Relaxed structures from a DFT study of Cr on Mo's site beside a vacancy of Se in free-standing monolayer 2H-MoSe2

They can include metastable forms and reference structures, such as a clean host or a free molecule. Learned potentials proposed many of the starting structures, and made any amorphous part.

A slab (CrMo35Se71, charge -2, net moment 6 μB), relaxed in r2SCAN+rVV10:
107
Lattice="19.822 0 0 -9.911 17.1663 0 0 0 19" pbc="T T F"
Se 3.365 1.909 7.836
Se 16.463 1.901 7.839
Se 1.653 4.847 7.817
Se -1.655 4.855 7.812
Se -8.155 16.146 7.763
Se 8.153 16.152 7.783
Se 6.632 1.905 7.908
Se 9.91 1.906 7.925
Se 13.189 1.908 7.905
Se 4.952 4.78 7.919
Se 8.258 4.767 7.927
Se 11.558 4.767 7.927
Se 14.864 4.782 7.914
Se 6.604 7.629 7.923
Se 9.909 7.624 7.928
Se 13.214 7.629 7.923
Se -3.309 7.659 7.905
Se 0.001 7.654 7.914
Se 3.307 7.663 7.899
Se -4.944 10.486 7.914
Se -1.647 10.499 7.913
Se 1.647 10.502 7.912
Se 4.944 10.487 7.912
Se 8.25 10.478 7.912
Se 11.569 10.478 7.913
Se -6.572 13.313 7.877
Se -3.282 13.34 7.907
Se 0.001 13.349 7.915
Se 3.284 13.341 7.906
Se 6.574 13.315 7.877
Se 9.912 13.323 7.869
Se -4.896 16.19 7.871
Se -1.634 16.205 7.911
Se 1.634 16.207 7.911
Se 4.89 16.187 7.869
Se 0.003 1.764 8.281
Cr 9.934 16.723 9.325
Mo 4.966 2.842 9.549
Mo 14.854 2.849 9.545
Mo 1.804 2.991 9.471
Mo 18.034 3.006 9.463
Mo -0.001 5.723 9.538
Mo -3.287 5.755 9.549
Mo 3.277 5.766 9.547
Mo -8.232 14.267 9.502
Mo -4.941 14.294 9.546
Mo 4.941 14.296 9.546
Mo 8.233 14.27 9.503
Mo -6.538 17.164 9.495
Mo 6.53 17.15 9.498
Mo 8.262 2.856 9.58
Mo 11.56 2.856 9.58
Mo 6.605 5.724 9.576
Mo 9.909 5.719 9.585
Mo 13.215 5.723 9.576
Mo -4.953 8.59 9.576
Mo -1.657 8.601 9.569
Mo 1.659 8.603 9.567
Mo 4.949 8.592 9.575
Mo 8.255 8.583 9.578
Mo 11.564 8.582 9.578
Mo -6.594 11.438 9.564
Mo -3.295 11.443 9.572
Mo 0 11.449 9.575
Mo 3.296 11.445 9.572
Mo 6.592 11.439 9.563
Mo 9.909 11.441 9.553
Mo -1.643 14.302 9.571
Mo 1.646 14.303 9.571
Mo -3.284 17.153 9.56
Mo 0 17.16 9.578
Mo 3.287 17.158 9.559
Se -8.288 16.274 11.104
Se 8.282 16.279 11.092
Se 3.265 1.867 11.192
Se 6.597 1.897 11.223
Se 9.91 1.902 11.237
Se 13.226 1.901 11.222
Se 16.564 1.872 11.177
Se -1.634 4.764 11.219
Se 1.641 4.763 11.214
Se 4.926 4.762 11.198
Se 8.249 4.765 11.237
Se 11.568 4.765 11.236
Se 14.889 4.761 11.203
Se -3.298 7.635 11.227
Se 0.002 7.625 11.204
Se 3.297 7.639 11.229
Se 6.6 7.629 11.232
Se 9.909 7.632 11.235
Se 13.218 7.629 11.233
Se -4.952 10.497 11.23
Se -1.649 10.494 11.234
Se 1.65 10.496 11.233
Se 4.951 10.497 11.23
Se 8.258 10.502 11.22
Se 11.561 10.502 11.219
Se -6.612 13.364 11.201
Se -3.305 13.354 11.221
Se 0.001 13.352 11.233
Se 3.306 13.354 11.222
Se 6.613 13.365 11.202
Se 9.913 13.377 11.173
Se -4.957 16.206 11.195
Se -1.652 16.207 11.231
Se 1.653 16.209 11.23
Se 4.949 16.203 11.2

A slab (CrMo35Se71, charge -2, net moment 2 μB), relaxed in HSE06:
107
Lattice="19.6876 0 0 -9.8438 17.05 0 0 0 19" pbc="T T F"
Se 3.285 1.905 7.831
Se 16.402 1.905 7.831
Se -1.65 4.759 7.822
Se 1.649 4.76 7.821
Se -8.146 16.058 7.786
Se 8.145 16.058 7.787
Se -0.001 1.803 7.853
Se 6.567 1.898 7.891
Se 9.843 1.898 7.911
Se 13.12 1.899 7.891
Se 4.922 4.744 7.893
Se 8.202 4.74 7.916
Se 11.484 4.74 7.916
Se 14.764 4.744 7.893
Se -3.282 7.582 7.897
Se 0 7.605 7.876
Se 3.281 7.582 7.897
Se 6.561 7.581 7.914
Se 9.843 7.579 7.922
Se 13.126 7.581 7.915
Se -4.914 10.413 7.908
Se -1.64 10.426 7.899
Se 1.639 10.426 7.899
Se 4.914 10.413 7.908
Se 8.199 10.418 7.91
Se 11.488 10.418 7.91
Se -6.535 13.238 7.876
Se 6.534 13.239 7.877
Se -3.268 13.253 7.897
Se 0 13.26 7.902
Se 3.267 13.254 7.897
Se 9.843 13.259 7.88
Se -4.886 16.089 7.861
Se -1.63 16.1 7.897
Se 1.629 16.1 7.897
Se 4.885 16.09 7.861
Cr 9.844 16.85 9.337
Mo -1.588 2.88 9.411
Mo 1.587 2.88 9.411
Mo 3.317 0.008 9.475
Mo 16.37 0.008 9.475
Mo 4.908 2.843 9.518
Mo 14.779 2.844 9.518
Mo -3.26 5.676 9.53
Mo -0.001 5.688 9.492
Mo 3.259 5.676 9.53
Mo -1.638 8.529 9.541
Mo 1.637 8.529 9.541
Mo 9.843 11.375 9.545
Mo -8.173 14.204 9.5
Mo -4.911 14.206 9.533
Mo 4.91 14.206 9.533
Mo 8.173 14.204 9.5
Mo -3.276 17.047 9.535
Mo 3.275 17.047 9.535
Mo 9.843 -0.001 9.553
Mo 8.197 2.84 9.556
Mo 11.49 2.84 9.556
Mo 6.554 5.685 9.558
Mo 9.843 5.684 9.567
Mo 13.133 5.685 9.558
Mo -4.914 8.522 9.559
Mo 4.913 8.522 9.559
Mo 8.199 8.528 9.565
Mo 11.488 8.528 9.565
Mo -6.552 11.367 9.552
Mo -3.275 11.366 9.554
Mo 0 11.367 9.552
Mo 3.274 11.366 9.554
Mo 6.551 11.367 9.552
Mo -1.637 14.208 9.55
Mo 1.636 14.208 9.55
Se 3.169 1.911 11.11
Se 16.518 1.911 11.11
Se -8.245 16.181 11.081
Se 8.245 16.181 11.081
Se 6.529 1.891 11.186
Se 9.843 1.893 11.203
Se 13.157 1.891 11.186
Se -1.576 4.674 11.154
Se 1.575 4.674 11.154
Se 4.891 4.72 11.182
Se 8.192 4.732 11.208
Se 11.495 4.732 11.208
Se 14.795 4.72 11.183
Se -3.261 7.555 11.193
Se 0 7.555 11.171
Se 3.261 7.555 11.193
Se 6.552 7.576 11.21
Se 9.843 7.582 11.214
Se 13.134 7.577 11.21
Se -4.915 10.42 11.205
Se -1.638 10.414 11.201
Se 1.637 10.414 11.201
Se 4.914 10.42 11.205
Se 8.203 10.437 11.202
Se 11.484 10.438 11.202
Se -6.565 13.284 11.184
Se -3.283 13.267 11.196
Se 0 13.262 11.202
Se 3.283 13.267 11.196
Se 6.564 13.284 11.184
Se 9.843 13.311 11.155
Se -4.939 16.116 11.168
Se -1.647 16.106 11.197
Se 1.646 16.106 11.197
Se 4.938 16.116 11.169

A slab (CrMo35Se71, charge -2, net moment 4 μB), relaxed in HSE06:
107
Lattice="19.6876 0 0 -9.8438 17.05 0 0 0 19" pbc="T T F"
Se 3.321 1.881 7.831
Se 16.316 1.905 7.818
Se -1.659 4.832 7.801
Se -8.085 16.009 7.773
Se 8.155 16.075 7.82
Se 6.578 1.891 7.902
Se 9.836 1.892 7.923
Se 13.089 1.893 7.905
Se 4.919 4.738 7.919
Se 8.198 4.738 7.927
Se 11.473 4.739 7.924
Se 1.645 4.766 7.852
Se 14.752 4.756 7.911
Se -3.288 7.618 7.895
Se 0.004 7.592 7.914
Se 3.282 7.584 7.917
Se 6.558 7.579 7.93
Se 9.837 7.58 7.932
Se 13.119 7.586 7.921
Se -4.908 10.416 7.915
Se -1.629 10.425 7.913
Se 1.643 10.419 7.92
Se 4.917 10.413 7.929
Se 8.198 10.418 7.924
Se 11.488 10.417 7.918
Se -6.51 13.214 7.879
Se -3.252 13.245 7.906
Se 3.27 13.248 7.916
Se 6.542 13.242 7.893
Se 0.008 13.253 7.919
Se 9.845 13.26 7.903
Se -4.865 16.075 7.88
Se -1.621 16.092 7.909
Se 1.627 16.093 7.911
Se 4.877 16.085 7.879
Se -0.048 1.791 8.121
Mo 1.702 2.868 9.442
Mo 17.885 2.967 9.435
Cr 9.931 16.714 9.359
Mo 16.34 0.031 9.496
Mo 4.922 2.818 9.538
Mo 14.742 2.835 9.535
Mo -3.271 5.732 9.53
Mo -0.015 5.674 9.53
Mo -8.132 14.174 9.512
Mo -4.894 14.186 9.544
Mo 4.914 14.2 9.55
Mo 8.17 14.208 9.522
Mo -6.513 17.036 9.491
Mo -3.259 17.042 9.55
Mo 8.196 2.838 9.57
Mo 11.471 2.841 9.57
Mo 3.258 5.686 9.554
Mo 6.556 5.683 9.573
Mo 9.837 5.683 9.578
Mo 13.115 5.692 9.564
Mo -4.919 8.533 9.566
Mo -1.645 8.537 9.559
Mo 1.644 8.529 9.568
Mo 4.916 8.52 9.578
Mo 8.196 8.528 9.579
Mo 11.483 8.531 9.574
Mo -6.543 11.358 9.562
Mo -3.266 11.364 9.566
Mo 0.005 11.363 9.572
Mo 3.275 11.363 9.574
Mo 6.556 11.371 9.57
Mo 9.847 11.37 9.558
Mo -1.629 14.201 9.565
Mo 1.638 14.205 9.568
Mo -0.001 17.042 9.568
Mo 3.261 17.04 9.552
Se -8.193 16.119 11.116
Se 8.253 16.204 11.098
Se 3.224 1.878 11.159
Se 6.547 1.883 11.205
Se 9.837 1.889 11.218
Se 13.127 1.89 11.204
Se 16.427 1.881 11.175
Se -1.652 4.728 11.185
Se 1.599 4.674 11.174
Se 4.896 4.713 11.193
Se 8.193 4.731 11.223
Se 11.486 4.736 11.22
Se 14.782 4.739 11.179
Se -3.278 7.585 11.211
Se -0.005 7.558 11.193
Se 3.269 7.561 11.22
Se 6.556 7.574 11.227
Se 9.842 7.582 11.224
Se 13.127 7.581 11.217
Se -4.911 10.42 11.217
Se -1.634 10.416 11.22
Se 1.64 10.414 11.225
Se 4.921 10.422 11.223
Se 8.207 10.436 11.217
Se 11.486 10.434 11.214
Se -6.539 13.258 11.204
Se -3.271 13.257 11.213
Se 0.005 13.258 11.22
Se 3.286 13.265 11.214
Se 6.569 13.286 11.206
Se 9.853 13.306 11.162
Se -4.917 16.097 11.177
Se -1.639 16.097 11.215
Se 1.642 16.1 11.217
Se 4.929 16.11 11.185

A slab (CrMo35Se71, charge -2, net moment 6 μB), relaxed in HSE06:
107
Lattice="19.6876 0 0 -9.8438 17.05 0 0 0 19" pbc="T T F"
Se 3.345 1.892 7.845
Se 16.346 1.881 7.848
Se -1.646 4.828 7.821
Se 1.646 4.833 7.819
Se -8.083 16.02 7.767
Se 8.089 16.039 7.805
Se 6.586 1.889 7.919
Se 9.84 1.891 7.935
Se 13.095 1.892 7.915
Se 4.918 4.747 7.93
Se 8.201 4.733 7.937
Se 11.477 4.735 7.936
Se 14.76 4.75 7.923
Se -3.286 7.607 7.916
Se 0.001 7.606 7.926
Se 3.287 7.619 7.908
Se 6.56 7.578 7.933
Se 9.84 7.573 7.938
Se 13.123 7.578 7.932
Se -4.908 10.41 7.926
Se -1.633 10.426 7.925
Se 1.636 10.431 7.924
Se 4.91 10.417 7.925
Se 8.193 10.408 7.924
Se 11.491 10.405 7.924
Se -6.519 13.214 7.888
Se -3.254 13.243 7.918
Se 3.26 13.248 7.92
Se 6.524 13.222 7.89
Se 9.845 13.236 7.888
Se 0.002 13.256 7.928
Se -4.853 16.072 7.88
Se -1.62 16.092 7.922
Se 1.621 16.094 7.923
Se 4.85 16.072 7.881
Se 0.008 1.773 8.23
Cr 9.888 16.626 9.33
Mo 14.747 2.832 9.546
Mo 1.791 2.983 9.466
Mo 17.915 2.981 9.457
Mo -0.001 5.69 9.541
Mo 3.26 5.738 9.548
Mo -8.163 14.158 9.508
Mo 8.168 14.166 9.513
Mo -6.482 17.035 9.498
Mo 6.47 17.031 9.506
Mo 4.933 2.822 9.552
Mo 8.205 2.836 9.583
Mo 11.478 2.836 9.582
Mo -3.269 5.714 9.551
Mo 6.561 5.686 9.578
Mo 9.84 5.68 9.587
Mo 13.122 5.684 9.577
Mo -4.92 8.527 9.58
Mo -1.645 8.541 9.574
Mo 1.649 8.547 9.572
Mo 4.917 8.535 9.579
Mo 8.198 8.524 9.581
Mo 11.484 8.522 9.581
Mo -6.545 11.354 9.568
Mo -3.269 11.361 9.578
Mo 0.001 11.369 9.582
Mo 3.274 11.367 9.578
Mo 6.546 11.361 9.57
Mo 9.842 11.36 9.557
Mo -4.9 14.188 9.551
Mo -1.629 14.202 9.577
Mo 1.635 14.204 9.578
Mo 4.904 14.197 9.555
Mo -3.255 17.033 9.564
Mo 0.001 17.042 9.582
Mo 3.259 17.04 9.564
Se -8.213 16.14 11.112
Se 8.215 16.162 11.092
Se 3.246 1.85 11.183
Se 6.551 1.882 11.218
Se 9.841 1.889 11.233
Se 13.131 1.89 11.218
Se 16.442 1.864 11.167
Se -1.623 4.73 11.211
Se 1.638 4.741 11.209
Se 4.892 4.73 11.192
Se 8.192 4.732 11.232
Se 11.487 4.733 11.231
Se 14.785 4.729 11.198
Se -3.277 7.58 11.224
Se 0.003 7.573 11.203
Se 3.277 7.591 11.227
Se 6.555 7.577 11.229
Se 9.84 7.579 11.231
Se 13.126 7.575 11.229
Se -4.916 10.42 11.228
Se -1.636 10.42 11.233
Se 1.639 10.424 11.233
Se 4.918 10.425 11.229
Se 8.202 10.429 11.218
Se 11.483 10.428 11.216
Se -6.558 13.265 11.201
Se -3.278 13.258 11.221
Se 0.002 13.259 11.232
Se 3.281 13.261 11.223
Se 6.563 13.27 11.206
Se 9.849 13.286 11.166
Se -4.915 16.09 11.194
Se -1.638 16.095 11.23
Se 1.639 16.098 11.23
Se 4.906 16.09 11.204

A slab (CrMo35Se71, charge -2), relaxed in HSE06:
107
Lattice="19.6876 0 0 -9.8438 17.05 0 0 0 19" pbc="T T F"
Se 3.37 1.909 7.813
Se 16.366 1.879 7.819
Se -1.639 4.777 7.821
Se 1.657 4.777 7.819
Se 8.107 16.039 7.782
Se -8.195 16.124 7.847
Se 6.598 1.895 7.903
Se 9.852 1.892 7.92
Se 13.109 1.888 7.899
Se 4.94 4.75 7.903
Se 8.216 4.74 7.92
Se 11.488 4.738 7.921
Se 14.767 4.736 7.906
Se -3.284 7.591 7.904
Se 0.001 7.585 7.901
Se 3.286 7.596 7.894
Se 6.569 7.584 7.918
Se 9.85 7.583 7.926
Se 13.128 7.583 7.92
Se -4.922 10.425 7.92
Se -1.642 10.421 7.912
Se 1.633 10.42 7.909
Se 4.91 10.411 7.913
Se 8.201 10.42 7.913
Se 11.489 10.427 7.918
Se 3.257 13.245 7.904
Se 6.522 13.225 7.881
Se -6.557 13.267 7.894
Se -3.274 13.255 7.911
Se -0.005 13.253 7.914
Se 9.845 13.268 7.893
Se -4.88 16.092 7.869
Se -1.625 16.094 7.907
Se 1.626 16.092 7.909
Se 4.875 16.079 7.886
Se 0.023 1.827 7.958
Mo 1.765 2.865 9.422
Mo 17.984 2.869 9.419
Cr 9.72 16.861 9.365
Mo 3.351 0.05 9.489
Mo 4.943 2.838 9.534
Mo 14.769 2.817 9.53
Mo -3.261 5.685 9.532
Mo 0.008 5.665 9.515
Mo 3.272 5.702 9.526
Mo -8.195 14.233 9.521
Mo -4.918 14.213 9.545
Mo 4.899 14.189 9.543
Mo 8.155 14.191 9.508
Mo -3.262 17.04 9.547
Mo 6.536 17.034 9.496
Mo 8.217 2.842 9.566
Mo 11.493 2.838 9.566
Mo 6.573 5.69 9.561
Mo 9.852 5.686 9.572
Mo 13.132 5.683 9.562
Mo -4.918 8.528 9.566
Mo -1.641 8.526 9.555
Mo 1.644 8.527 9.552
Mo 4.916 8.524 9.562
Mo 8.205 8.533 9.569
Mo 11.491 8.533 9.571
Mo -6.561 11.385 9.562
Mo -3.277 11.367 9.565
Mo -0.004 11.362 9.565
Mo 3.269 11.361 9.562
Mo 6.548 11.36 9.557
Mo 9.841 11.379 9.553
Mo -1.637 14.206 9.563
Mo 1.633 14.2 9.562
Mo 0.003 17.042 9.565
Mo 3.264 17.043 9.55
Se 16.473 1.871 11.149
Se 1.634 4.672 11.149
Se 8.208 16.135 11.118
Se -8.281 16.254 11.078
Se 3.256 1.888 11.174
Se 6.561 1.889 11.199
Se 9.852 1.89 11.215
Se 13.146 1.886 11.202
Se -1.603 4.669 11.155
Se 4.907 4.735 11.18
Se 8.204 4.737 11.216
Se 11.498 4.734 11.216
Se 14.796 4.716 11.182
Se 0.004 7.546 11.183
Se -3.269 7.56 11.202
Se 3.271 7.564 11.204
Se 6.561 7.58 11.213
Se 9.848 7.586 11.218
Se 13.134 7.577 11.216
Se -4.924 10.429 11.213
Se -1.641 10.411 11.214
Se 1.635 10.409 11.212
Se 4.913 10.416 11.211
Se 8.204 10.437 11.209
Se 11.482 10.443 11.209
Se -6.581 13.306 11.196
Se -3.289 13.268 11.206
Se -0.005 13.255 11.214
Se 3.275 13.255 11.209
Se 6.552 13.265 11.195
Se 9.836 13.312 11.167
Se -4.932 16.117 11.182
Se -1.642 16.1 11.212
Se 1.641 16.096 11.213
Se 4.924 16.097 11.177

A slab (CrMo35Se71, charge +2, net moment 2 μB), relaxed in rev-vdW-DF2:
107
Lattice="19.8217 0 0 -9.9108 17.1661 0 0 0 19" pbc="T T F"
Se 3.314 1.939 7.801
Se 16.507 1.939 7.802
Se -1.681 4.77 7.815
Se 1.681 4.77 7.815
Se -6.605 13.335 7.839
Se 6.605 13.335 7.84
Se 9.911 13.324 7.832
Se -8.269 16.184 7.771
Se -4.956 16.214 7.838
Se 4.957 16.215 7.839
Se 8.269 16.185 7.772
Se 6.613 1.921 7.856
Se 9.911 1.913 7.868
Se 13.209 1.921 7.856
Se 4.961 4.773 7.872
Se 8.26 4.774 7.875
Se 11.562 4.774 7.875
Se 14.86 4.773 7.872
Se -3.311 7.627 7.866
Se 0 7.61 7.867
Se 3.311 7.627 7.866
Se 6.612 7.629 7.875
Se 9.911 7.625 7.876
Se 13.209 7.628 7.875
Se -4.957 10.481 7.866
Se -1.655 10.482 7.866
Se 1.655 10.482 7.865
Se 4.957 10.481 7.866
Se 8.256 10.479 7.864
Se 11.566 10.479 7.864
Se -3.302 13.348 7.855
Se 0 13.347 7.861
Se 3.302 13.348 7.856
Se -1.653 16.218 7.858
Se 1.654 16.218 7.859
Se -0.001 1.825 7.988
Cr 9.911 17.001 9.348
Mo 3.263 0.029 9.468
Mo 6.594 0.013 9.524
Mo 9.911 0.001 9.537
Mo 13.228 0.013 9.524
Mo 16.559 0.03 9.469
Mo 1.678 2.891 9.468
Mo 4.948 2.853 9.533
Mo 8.258 2.863 9.544
Mo 11.564 2.863 9.545
Mo 14.874 2.853 9.534
Mo 18.143 2.891 9.469
Mo -3.296 5.718 9.543
Mo 0 5.658 9.51
Mo 3.296 5.718 9.543
Mo -1.655 8.568 9.538
Mo 1.655 8.568 9.538
Mo 4.957 8.577 9.547
Mo 8.263 8.583 9.55
Mo 14.865 8.578 9.548
Mo -6.609 11.446 9.535
Mo -3.309 11.444 9.537
Mo 0 11.437 9.536
Mo 3.309 11.444 9.537
Mo 6.609 11.446 9.536
Mo 9.911 11.441 9.531
Mo -8.267 14.317 9.492
Mo -4.969 14.306 9.516
Mo -1.654 14.308 9.531
Mo 1.654 14.308 9.531
Mo 4.969 14.306 9.517
Mo 8.267 14.317 9.492
Mo 6.607 5.724 9.551
Mo 9.911 5.721 9.553
Mo 13.215 5.724 9.552
Mo 11.559 8.583 9.55
Se -8.352 16.301 11.094
Se 8.353 16.301 11.094
Se 3.24 1.908 11.174
Se 6.598 1.904 11.211
Se 9.911 1.903 11.217
Se 13.224 1.904 11.212
Se 16.582 1.908 11.175
Se -1.633 4.719 11.196
Se 1.633 4.719 11.196
Se 4.951 4.761 11.213
Se 8.257 4.765 11.226
Se 11.564 4.765 11.227
Se 14.87 4.761 11.213
Se -3.3 7.624 11.22
Se 0 7.584 11.194
Se 3.3 7.623 11.22
Se 6.609 7.632 11.227
Se 9.911 7.629 11.229
Se 13.213 7.633 11.227
Se -4.959 10.495 11.216
Se -1.653 10.484 11.21
Se 1.653 10.484 11.21
Se 4.959 10.495 11.216
Se 8.26 10.499 11.216
Se 11.562 10.499 11.216
Se -6.628 13.376 11.192
Se -3.315 13.362 11.202
Se 0 13.352 11.205
Se 3.315 13.362 11.202
Se 6.628 13.376 11.192
Se 9.911 13.371 11.182
Se -5.003 16.233 11.168
Se -1.666 16.217 11.203
Se 1.666 16.217 11.204
Se 5.003 16.233 11.169

A slab (CrMo35Se71, charge +1, net moment 1 μB), relaxed in rev-vdW-DF2:
107
Lattice="19.8217 0 0 -9.9108 17.1661 0 0 0 19" pbc="T T F"
Se 3.312 1.939 7.79
Se 6.609 1.917 7.847
Se 13.212 1.917 7.847
Se 16.51 1.939 7.79
Se -1.676 4.76 7.808
Se 1.676 4.759 7.808
Se -6.607 13.338 7.832
Se -3.306 13.347 7.849
Se 3.306 13.347 7.849
Se 6.607 13.338 7.832
Se 9.911 13.331 7.833
Se -8.292 16.192 7.784
Se -4.965 16.216 7.832
Se -1.654 16.216 7.85
Se 1.654 16.216 7.85
Se 4.965 16.215 7.832
Se 8.293 16.192 7.786
Se 0 1.83 7.935
Se 9.911 1.913 7.86
Se 4.961 4.773 7.861
Se 8.261 4.773 7.866
Se 11.561 4.773 7.866
Se 14.861 4.773 7.861
Se -3.311 7.624 7.856
Se 0 7.612 7.857
Se 3.311 7.624 7.856
Se 6.611 7.628 7.866
Se 9.911 7.628 7.87
Se 13.211 7.628 7.866
Se -4.959 10.484 7.861
Se -1.654 10.481 7.857
Se 1.654 10.481 7.857
Se 4.959 10.484 7.861
Se 8.259 10.482 7.859
Se 11.563 10.481 7.858
Se 0 13.348 7.854
Cr 9.912 17.067 9.361
Mo 3.254 0.036 9.46
Mo 6.593 0.009 9.514
Mo 9.911 0.001 9.525
Mo 13.229 0.009 9.514
Mo 16.567 0.035 9.46
Mo 1.667 2.867 9.454
Mo 4.946 2.856 9.522
Mo 8.254 2.862 9.533
Mo 11.567 2.862 9.533
Mo 14.875 2.856 9.521
Mo 18.155 2.869 9.454
Mo -3.293 5.714 9.53
Mo 0 5.66 9.496
Mo 3.293 5.714 9.53
Mo 6.608 5.723 9.54
Mo 9.911 5.721 9.543
Mo 13.214 5.723 9.54
Mo -1.656 8.567 9.527
Mo 1.656 8.567 9.527
Mo 4.956 8.576 9.537
Mo 8.258 8.583 9.541
Mo 11.563 8.583 9.541
Mo 14.865 8.576 9.537
Mo -3.306 11.442 9.528
Mo 0 11.436 9.526
Mo 3.306 11.442 9.528
Mo 6.613 11.449 9.528
Mo 9.911 11.442 9.526
Mo 13.209 11.449 9.528
Mo -8.26 14.315 9.49
Mo -4.973 14.307 9.509
Mo -1.658 14.307 9.521
Mo 1.658 14.307 9.521
Mo 4.973 14.307 9.509
Mo 8.26 14.315 9.491
Se -8.361 16.305 11.082
Se 8.361 16.305 11.081
Se 3.24 1.907 11.162
Se 6.594 1.902 11.198
Se 9.911 1.904 11.203
Se 13.228 1.902 11.198
Se 16.583 1.907 11.162
Se -1.629 4.707 11.175
Se 1.629 4.706 11.175
Se 4.949 4.761 11.2
Se 8.257 4.764 11.214
Se 11.565 4.764 11.214
Se 14.872 4.761 11.2
Se -3.299 7.619 11.207
Se 0 7.582 11.181
Se 3.299 7.619 11.207
Se 6.606 7.63 11.216
Se 9.911 7.63 11.215
Se 13.215 7.63 11.216
Se -4.959 10.495 11.203
Se -1.651 10.481 11.199
Se 1.651 10.481 11.199
Se 4.959 10.495 11.203
Se 8.261 10.499 11.207
Se 11.561 10.499 11.207
Se -6.625 13.375 11.188
Se -3.317 13.361 11.19
Se 0 13.353 11.192
Se 3.317 13.361 11.19
Se 6.625 13.375 11.188
Se 9.911 13.374 11.175
Se -5.011 16.236 11.156
Se -1.666 16.216 11.191
Se 1.666 16.216 11.191
Se 5.01 16.235 11.157

A slab (CrMo35Se71, net moment 2 μB), relaxed in rev-vdW-DF2:
107
Lattice="19.8217 0 0 -9.9108 17.1661 0 0 0 19" pbc="T T F"
Se 3.315 1.935 7.809
Se 16.506 1.935 7.811
Se -1.672 4.767 7.808
Se 1.672 4.768 7.807
Se -6.595 13.332 7.84
Se 6.595 13.333 7.841
Se 9.911 13.333 7.841
Se -8.251 16.179 7.771
Se -4.952 16.214 7.843
Se 4.952 16.214 7.844
Se 8.251 16.179 7.772
Se 0 1.806 7.94
Se 6.612 1.916 7.863
Se 9.911 1.913 7.881
Se 13.211 1.916 7.864
Se 4.96 4.774 7.874
Se 8.26 4.772 7.885
Se 11.562 4.772 7.886
Se 14.862 4.774 7.875
Se -3.309 7.626 7.868
Se 0 7.625 7.859
Se 3.309 7.626 7.868
Se 6.609 7.629 7.881
Se 9.911 7.627 7.888
Se 13.213 7.628 7.881
Se -4.954 10.483 7.874
Se -1.652 10.487 7.866
Se 1.652 10.487 7.866
Se 4.954 10.483 7.874
Se 8.257 10.482 7.872
Se 11.565 10.482 7.872
Se -3.3 13.348 7.862
Se 3.301 13.348 7.863
Se 0 13.351 7.869
Se -1.65 16.216 7.866
Se 1.65 16.216 7.867
Cr 9.912 16.993 9.329
Mo 1.638 2.891 9.45
Mo 3.276 0.03 9.471
Mo 6.599 0.006 9.529
Mo 9.911 0 9.544
Mo 13.223 0.006 9.53
Mo 16.545 0.03 9.472
Mo -1.638 2.891 9.451
Mo 4.946 2.858 9.529
Mo 14.875 2.858 9.531
Mo -3.285 5.713 9.537
Mo 0 5.678 9.498
Mo 3.285 5.713 9.536
Mo -4.953 8.577 9.55
Mo -1.654 8.574 9.535
Mo 1.654 8.574 9.535
Mo 4.953 8.577 9.549
Mo -6.608 11.448 9.539
Mo -3.302 11.443 9.54
Mo 0 11.439 9.538
Mo 3.302 11.443 9.54
Mo 6.608 11.448 9.539
Mo 9.911 11.444 9.534
Mo -8.247 14.313 9.49
Mo -4.965 14.305 9.52
Mo -1.655 14.307 9.537
Mo 1.655 14.307 9.538
Mo 4.965 14.305 9.521
Mo 8.247 14.313 9.49
Mo 8.253 2.862 9.552
Mo 11.569 2.862 9.552
Mo 6.604 5.725 9.554
Mo 9.911 5.721 9.56
Mo 13.217 5.725 9.555
Mo 8.256 8.585 9.555
Mo 11.565 8.585 9.555
Se -8.354 16.301 11.081
Se 8.355 16.302 11.081
Se 3.221 1.918 11.159
Se 6.587 1.902 11.212
Se 9.911 1.904 11.22
Se 13.234 1.902 11.213
Se 16.601 1.917 11.16
Se -1.609 4.713 11.189
Se 1.61 4.713 11.188
Se 4.939 4.759 11.209
Se 8.253 4.766 11.229
Se 11.568 4.766 11.229
Se 14.883 4.759 11.21
Se -3.292 7.616 11.214
Se 0 7.591 11.185
Se 3.292 7.615 11.214
Se 6.602 7.632 11.228
Se 9.911 7.633 11.229
Se 13.219 7.632 11.228
Se -4.955 10.495 11.214
Se -1.65 10.483 11.21
Se 1.65 10.483 11.21
Se 4.955 10.495 11.214
Se 8.261 10.504 11.217
Se 11.561 10.504 11.217
Se -6.624 13.376 11.195
Se -3.315 13.36 11.204
Se 0 13.352 11.208
Se 3.315 13.36 11.205
Se 6.624 13.376 11.196
Se 9.911 13.386 11.171
Se -5.002 16.233 11.171
Se -1.665 16.215 11.209
Se 1.664 16.215 11.209
Se 5.002 16.233 11.172
